Relaxed structures from a DFT study of the aqueous equilibrium [Ag(H2O)4]⁺ + C2H7NO ⇌ [Ag(C2H7NO)(H2O)]⁺ + 3 H2O; ligand, in any protonation state: ethanolamine

They can include metastable forms and fragments. Learned potentials proposed many of the starting structures.

A dissolved species (1 Ag, 2 C, 11 H, 1 N and 3 O atoms, charge +1, singlet), relaxed in B3LYP-D4 in a continuum of water:
18
pbc="F F F"
Ag 1.469 0.077 -0.856
N -0.024 -1.479 -0.565
C -1.45 -1.084 -0.604
C -1.726 0.179 0.192
O -1.317 0.085 1.559
H 0.192 -1.882 0.35
H 0.135 -2.231 -1.24
H -1.735 -0.901 -1.65
H -2.077 -1.91 -0.223
H -2.801 0.418 0.127
H -1.162 1.026 -0.231
O 3.048 1.542 -1.367
O 1.389 0.609 1.842
H -1.812 -0.621 2.004
H 2.969 2.366 -0.859
H 3.027 1.817 -2.299
H 0.422 0.422 1.835
H 1.455 1.565 1.987

A dissolved species (1 Ag, 2 C, 9 H, 1 N and 2 O atoms, charge +1, singlet), relaxed in B3LYP-D4 in a continuum of water:
15
pbc="F F F"
Ag 1.491 0.585 -0.122
N -0.508 1.157 -0.74
C -1.594 0.381 -0.102
C -1.354 -1.119 -0.186
O -0.18 -1.539 0.513
H -0.564 1.059 -1.758
H -0.637 2.154 -0.55
H -2.562 0.607 -0.58
H -1.66 0.688 0.954
H -1.212 -1.423 -1.235
H -2.242 -1.644 0.204
O 3.592 0.148 0.367
H -0.32 -1.413 1.464
H 3.685 -0.554 1.032
H 4.062 0.914 0.737

A dissolved species (1 Ag, 2 C, 9 H, 1 N and 2 O atoms, charge +1, singlet), relaxed in B3LYP-D4 in a continuum of water:
15
pbc="F F F"
Ag -0.231 1.34 -0.826
N -0.276 -0.796 -1.215
C 0.409 -1.614 -0.188
C -0.041 -1.26 1.217
O 0.376 0.074 1.522
H -1.255 -1.087 -1.293
H 0.14 -0.973 -2.132
H 1.492 -1.445 -0.283
H 0.215 -2.686 -0.357
H -1.139 -1.343 1.297
H 0.41 -1.976 1.925
O -0.282 3.527 -0.585
H -0.134 4.008 -1.417
H -0.09 0.382 2.314
H 0.407 3.85 0.021

A dissolved species (1 Ag, 2 C, 9 H, 1 N and 2 O atoms, charge +1, singlet), relaxed in B3LYP-D4 in a continuum of water:
15
pbc="F F F"
Ag -1.182 -1.122 -0.663
N -0.64 0.955 -0.717
C 0.796 1.28 -0.543
C 1.368 0.679 0.723
O 0.686 1.231 1.849
H -1.187 1.43 0.006
H -0.968 1.341 -1.606
H 1.35 0.883 -1.405
H 0.926 2.376 -0.526
H 1.248 -0.421 0.704
H 2.448 0.904 0.767
O -1.718 -3.238 -0.663
H -1.444 -3.695 0.15
H 0.993 0.784 2.652
H -2.676 -3.386 -0.729

A dissolved species (1 Ag, 2 C, 9 H, 1 N and 2 O atoms, charge +1, singlet), relaxed in B3LYP-D4 in a continuum of water:
15
pbc="F F F"
Ag -0.362 -1.524 -0.228
N -0.576 -0.006 1.306
C 0.313 1.165 1.133
C 0.217 1.755 -0.266
O 0.632 0.849 -1.289
H -0.407 -0.437 2.218
H -1.553 0.301 1.32
H 0.058 1.953 1.862
H 1.346 0.843 1.332
H 0.816 2.68 -0.303
H -0.828 2.018 -0.496
O -0.156 -3.153 -1.692
H 1.587 0.698 -1.208
H -0.263 -4.033 -1.294
H -0.824 -3.11 -2.396

A dissolved species (1 Ag, 2 C, 9 H, 1 N and 2 O atoms, charge +1, singlet), relaxed in B3LYP-D4 in a continuum of water:
15
pbc="F F F"
Ag -0.079 1.685 -0.534
N 0.574 0.364 1.025
C -0.201 -0.882 1.228
C -0.309 -1.699 -0.048
O 0.964 -2.07 -0.576
H 0.593 0.898 1.898
H 1.551 0.127 0.827
H -1.213 -0.615 1.566
H 0.275 -1.488 2.019
H -0.929 -2.59 0.149
H -0.806 -1.106 -0.834
O -0.776 3.034 -2.101
H 1.392 -2.686 0.038
H -0.865 3.953 -1.796
H -0.172 3.076 -2.862

A dissolved species with 12 outer waters (1 Ag, 2 C, 33 H, 1 N and 14 O atoms, charge +1, singlet), relaxed in B3LYP-D4 in a continuum of water:
51
pbc="F F F"
Ag -0.258 0.237 -0.114
N -0.868 -1.728 -0.719
C -0.209 -2.917 -0.143
C -0.208 -2.938 1.379
O 0.692 -1.988 1.948
H -1.885 -1.768 -0.577
H -0.717 -1.72 -1.733
H 0.828 -2.951 -0.508
H -0.715 -3.832 -0.494
H -1.227 -2.764 1.764
H 0.105 -3.943 1.703
O 0.294 2.287 0.381
H 0.582 2.72 -0.474
H 0.203 -1.238 2.372
H 1.093 2.224 0.974
O -0.432 0.141 3.161
H 0.113 0.895 2.887
H -1.357 0.379 2.895
O -3.832 -1.098 -0.579
H -3.617 -0.206 -0.937
H -4.341 -1.531 -1.28
O 0.379 -0.93 -3.353
H 1.224 -0.792 -2.853
H 0.647 -1.185 -4.248
O -0.894 1.531 -3.232
H -1.671 1.445 -2.636
H -0.481 0.636 -3.276
O 0.873 3.199 -2.044
H 0.219 2.621 -2.526
H 0.6 4.109 -2.232
O 2.67 -0.438 -1.942
H 2.682 -0.562 -0.959
H 3.415 -0.964 -2.269
O 2.77 -0.698 0.78
H 2.038 -1.249 1.159
H 3.612 -1.141 1.039
O -3.12 1.431 -1.526
H -2.905 2.004 -0.749
H -3.865 1.866 -1.969
O 2.473 1.796 1.838
H 2.622 0.868 1.516
H 2.36 1.721 2.797
O -2.365 2.851 0.702
H -2.618 3.773 0.857
H -1.379 2.828 0.689
O -2.974 0.766 2.393
H -2.85 1.565 1.828
H -3.517 1.064 3.138
O 5.187 -1.864 1.438
H 5.453 -1.679 2.353
H 5.171 -2.832 1.382

A dissolved species with 12 outer waters (1 Ag, 2 C, 35 H, 1 N and 15 O atoms, charge +1, singlet), relaxed in B3LYP-D4 in a continuum of water:
54
pbc="F F F"
Ag -0.302 0.036 -1.59
N -1.871 -1.442 -1.49
C -3.261 -0.96 -1.319
C -3.37 0.239 -0.394
O -2.879 -0.008 0.923
H -1.609 -2.067 -0.715
H -1.826 -2.027 -2.327
H -3.649 -0.658 -2.304
H -3.897 -1.781 -0.946
H -4.425 0.56 -0.351
H -2.779 1.078 -0.796
O 1.307 1.458 -1.769
O -0.146 0.073 1.236
H -3.465 -0.664 1.391
H 1.226 2.299 -1.245
H 1.644 1.684 -2.68
H -1.124 -0.021 1.169
H 0.004 0.971 1.619
O 3.758 2.843 0.817
H 3.84 1.99 0.32
H 4.521 3.373 0.542
O -4.464 -1.778 2.163
H -4.63 -1.535 3.086
H -3.962 -2.634 2.203
O 2.466 1.953 -4.118
H 3.346 1.56 -3.888
H 2.129 1.417 -4.853
O 1.149 -2.175 1.691
H 1.232 -2.349 2.641
H 0.692 -1.287 1.614
O 3.696 0.565 -0.702
H 2.789 0.758 -1.036
H 3.651 -0.334 -0.288
O 4.832 0.938 -3.172
H 4.515 0.712 -2.261
H 5.109 0.094 -3.561
O 1.314 3.568 -0.107
H 2.242 3.433 0.225
H 1.279 4.475 -0.448
O 0.031 2.64 2.195
H 0.364 3.088 1.388
H -0.951 2.715 2.169
O 3.591 -1.905 0.467
H 2.714 -2.037 0.907
H 3.66 -2.624 -0.179
O -3.049 -4.098 2.104
H -2.716 -4.384 2.968
H -2.241 -3.91 1.562
O -0.928 -3.502 0.502
H -0.589 -4.262 0.004
H -0.139 -3.106 0.95
O -2.736 2.432 2.222
H -2.836 1.554 1.78
H -3.255 3.045 1.68

A dissolved species with 12 outer waters (1 Ag, 2 C, 37 H, 1 N and 16 O atoms, charge +1, singlet), relaxed in B3LYP-D4 in a continuum of water:
57
pbc="F F F"
Ag 0.809 1.16 -1.999
N -0.983 -0.007 -2.215
C -2.269 0.718 -2.282
C -2.312 1.913 -1.344
O -2.009 1.575 0.007
H -0.977 -0.611 -1.389
H -0.89 -0.638 -3.023
H -2.413 1.084 -3.31
H -3.098 0.027 -2.053
H -3.308 2.385 -1.409
H -1.562 2.66 -1.652
O 2.53 2.346 -1.387
O 0.275 0.586 1.201
H -2.643 0.892 0.362
H 3.238 1.68 -1.185
H 2.252 2.709 -0.508
H -0.484 0.915 0.661
H 0.892 1.35 1.228
O 1.961 -1.21 -0.143
H 2.8 -0.714 -0.274
H 1.34 -0.585 0.295
O -0.257 -1.898 -4.424
H 0.491 -2.095 -3.813
H -0.796 -2.703 -4.427
O 0.8 -3.626 0.497
H 1.262 -4.138 1.177
H 1.392 -2.864 0.302
O -3.365 0.154 3.791
H -3.033 -0.75 3.996
H -2.547 0.701 3.772
O 4.191 0.265 -0.931
H 5.079 0.316 -0.549
H 4.295 -0.127 -1.839
O -0.961 1.568 3.562
H -0.374 1.535 4.332
H -0.479 1.099 2.844
O 1.572 3.068 1.055
H 2.138 3.455 1.74
H 0.658 3.419 1.223
O -3.452 -0.419 1.074
H -3.537 -0.166 2.026
H -2.721 -1.072 1.085
O -1.051 3.642 1.605
H -1.045 3.153 2.454
H -1.469 2.992 0.995
O 4.07 -0.791 -3.416
H 3.305 -1.391 -3.242
H 4.788 -1.37 -3.716
O -2.278 -2.406 4.002
H -1.606 -2.52 4.69
H -1.772 -2.29 3.16
O -1.09 -1.92 1.581
H -0.541 -1.113 1.607
H -0.494 -2.609 1.204
O 1.856 -2.261 -2.683
H 1.763 -1.876 -1.776
H 2.061 -3.198 -2.539
